Relaxed crystal structures

ZnS (P6222), relaxed in HSE06+D3:
{"group": "P6_222", "cell": {"a": 3.725, "c": 8.629}, "sites": [["Zn", "3c", 0.5, 0, 0], ["S", "3d", 0.5, 0, 0.5]]}

HgO (P3221), relaxed in HSE06+D3:
{"group": "P3_221", "cell": {"a": 3.595, "c": 8.746}, "sites": [["Hg", "3a", 0.2326, 0, "2/3"], ["O", "3b", 0.5531, 0, "1/6"]]}
